Relaxed structures: Cd(0001) on Ti-ended PbTiO3(100) (tetragonal perovskite structure)

The metal film is strained to fit the substrate, and the learned potential PET-MAD placed it. DFT then relaxed the substrate's upper half and the film's two nearest planes, with the rest of the film rigid.

The substrate's slab alone (36 O, 12 Pb and 12 Ti atoms), relaxed in r2SCAN+rVV10:
60
Lattice="0 8.43 0 -7.7487 -4.215 0 0 0 32.439" pbc="T T F"
O -5.811 -1.596 5.501
Pb -3.878 -0.216 5.5
O -5.811 2.619 5.501
O -1.937 2.619 5.501
Pb -3.878 3.999 5.5
Pb -0.003 3.999 5.5
O -1.937 6.834 5.501
Pb -0.003 8.214 5.5
Ti -5.812 -1.983 7.343
O -5.81 0.454 7.339
O -1.935 0.454 7.339
Ti -5.812 2.232 7.343
Ti -1.937 2.232 7.343
O -5.81 4.669 7.339
O -1.935 4.669 7.339
Ti -1.937 6.447 7.343
O -3.874 -1.585 7.377
O -3.874 2.63 7.377
O 0 2.63 7.377
O 0 6.845 7.377
O -5.812 -1.606 9.332
Pb -3.874 -0.023 9.332
O -5.812 2.609 9.332
O -1.937 2.609 9.332
Pb -3.874 4.192 9.332
Pb 0 4.192 9.332
O -1.937 6.824 9.332
Pb 0 8.407 9.332
Ti -5.803 -1.957 11.227
Ti -5.805 2.262 11.229
Ti -1.947 2.258 11.227
Ti -1.943 6.477 11.229
O -3.875 -1.602 11.263
O -5.817 0.499 11.259
O -1.933 0.497 11.258
O -3.874 2.612 11.261
O 0 2.626 11.257
O -5.816 4.713 11.258
O -1.931 4.715 11.259
O 0 6.84 11.26
O -5.83 -1.626 13.213
O -5.824 2.583 13.214
O -1.919 2.587 13.214
O -1.923 6.8 13.214
Pb -7.747 -4.146 13.316
Pb -0.002 4.286 13.293
Pb -3.886 0.084 13.399
Pb -3.862 4.301 13.406
Ti -5.829 -1.931 15.014
Ti -5.821 2.281 15.015
Ti -1.92 2.28 15.015
Ti -1.926 6.499 15.015
O -5.802 0.527 15.069
O -1.938 0.522 15.063
O -5.809 4.74 15.062
O -1.945 4.745 15.066
O -3.879 -1.618 15.204
O -7.747 2.591 15.235
O -3.868 2.598 15.206
O 0 2.585 15.245

The substrate's slab alone (36 O, 12 Pb and 12 Ti atoms), relaxed in r2SCAN+rVV10:
60
Lattice="0 8.43 0 -7.7487 -4.215 0 0 0 32.439" pbc="T T F"
O -5.811 -1.596 5.501
Pb -3.878 -0.216 5.5
O -5.811 2.619 5.501
O -1.937 2.619 5.501
Pb -3.878 3.999 5.5
Pb -0.003 3.999 5.5
O -1.937 6.834 5.501
Pb -0.003 8.214 5.5
Ti -5.812 -1.983 7.343
O -5.81 0.454 7.339
O -1.935 0.454 7.339
Ti -5.812 2.232 7.343
Ti -1.937 2.232 7.343
O -5.81 4.669 7.339
O -1.935 4.669 7.339
Ti -1.937 6.447 7.343
O -3.874 -1.585 7.377
O -3.874 2.63 7.377
O 0 2.63 7.377
O 0 6.845 7.377
O -5.812 -1.606 9.332
Pb -3.874 -0.023 9.332
O -5.812 2.609 9.332
O -1.937 2.609 9.332
Pb -3.874 4.192 9.332
Pb 0 4.192 9.332
O -1.937 6.824 9.332
Pb 0 8.407 9.332
Ti -5.811 -1.957 11.228
Ti -5.811 2.258 11.228
Ti -1.937 2.258 11.228
Ti -1.937 6.473 11.228
O -3.874 -1.597 11.263
O -5.811 0.498 11.259
O -1.937 0.498 11.259
O -3.874 2.618 11.263
O 0 2.618 11.263
O -5.811 4.713 11.259
O -1.937 4.713 11.259
O 0 6.833 11.263
O -5.811 -1.627 13.215
O -5.811 2.588 13.215
O -1.937 2.588 13.215
O -1.937 6.803 13.215
Pb -3.874 0.067 13.357
Pb 0 0.067 13.357
Pb -3.874 4.282 13.357
Pb 0 4.282 13.357
Ti -5.811 -1.933 15.017
Ti -5.811 2.282 15.017
Ti -1.937 2.282 15.017
Ti -1.937 6.497 15.017
O -5.811 0.526 15.07
O -1.937 0.526 15.07
O -5.811 4.741 15.07
O -1.937 4.741 15.07
O -3.874 -1.616 15.217
O -3.874 2.599 15.217
O 0 2.599 15.217
O 0 6.814 15.217

The strained film alone (36 Cd atoms), relaxed in r2SCAN+rVV10:
36
Lattice="0 8.43 0 -7.7487 -4.215 0 0 0 32.439" pbc="T T F"
Cd -7.365 -3.577 17.288
Cd -4.782 -2.172 17.288
Cd -7.365 -0.767 17.288
Cd -2.199 -0.767 17.288
Cd -4.782 0.638 17.288
Cd -7.365 2.043 17.288
Cd -2.199 2.043 17.288
Cd -4.782 3.448 17.288
Cd -2.199 4.853 17.288
Cd -6.554 -2.165 20.177
Cd -3.971 -0.76 20.177
Cd -6.554 0.645 20.177
Cd -1.388 0.645 20.177
Cd -3.971 2.05 20.177
Cd -6.554 3.455 20.177
Cd -1.388 3.455 20.177
Cd -3.971 4.86 20.177
Cd -1.388 6.265 20.177
Cd -7.375 -3.581 23.015
Cd -4.792 -2.176 23.015
Cd -7.375 -0.771 23.015
Cd -2.209 -0.771 23.015
Cd -4.792 0.634 23.015
Cd -7.375 2.039 23.015
Cd -2.209 2.039 23.015
Cd -4.792 3.444 23.015
Cd -2.209 4.849 23.015
Cd -6.514 -2.176 25.8
Cd -3.931 -0.771 25.8
Cd -6.514 0.634 25.8
Cd -1.348 0.634 25.8
Cd -3.931 2.039 25.8
Cd -6.514 3.444 25.8
Cd -1.348 3.444 25.8
Cd -3.931 4.849 25.8
Cd -1.348 6.254 25.8
